Relaxed structures: I41/a BaMoO4(001) on Fd-3m Ge(100)

1 cell of BaMoO4(001) on 2 of Ge(100), with [010] along [001]; the film is strained by +1.2% and +1.2% in the plane and −1.9% along its normal. The learned potential PET-MAD placed the film on the substrate, for up to three pairs of terminations. DFT then relaxed up to 6 Å on each side of the interface, with the rest of the substrate held and the rest of the film rigid, and the same atoms of each slab alone.

The strained slab of I41/a BaMoO4(001) alone (6 Ba, 6 Mo and 24 O atoms), relaxed in r2SCAN+rVV10:
36
Lattice="4.0008 4.0008 0 -4.0008 4.0008 0 0 0 30.72" pbc="T T F"
O -3.296 4.673 6.69
O 1.286 5.838 6.691
Ba 1 3.255 7.621
Mo -3.003 3.256 7.681
O -1.502 3.605 8.605
O -0.498 6.912 8.615
O 0.433 1.639 9.738
O 1.568 4.874 9.735
Mo -1 1.252 10.716
Ba -1 5.252 10.715
O -1.37 2.679 11.705
O 3.37 3.825 11.704
O 1.373 1.825 12.822
O 0.629 4.679 12.823
Ba -3.002 3.252 13.811
Mo 0.998 3.251 13.813
O -0.432 2.88 14.802
O 2.426 3.621 14.803
O -2.432 4.884 15.917
O 0.427 5.623 15.916
Ba -1.002 1.251 16.909
Mo -1.001 5.253 16.906
O 2.631 2.679 17.898
O -0.63 3.825 17.896
O 0.629 0.678 19.016
O 1.373 5.826 19.015
Mo -3.001 3.251 20.003
Ba 1.002 3.252 20.005
O -1.569 3.636 20.982
O -0.432 6.869 20.985
O 0.499 1.601 22.11
O 1.502 4.904 22.108
Mo -1 1.248 23.038
Ba -0.998 5.249 23.098
O -1.293 2.664 24.03
O 3.293 3.829 24.025
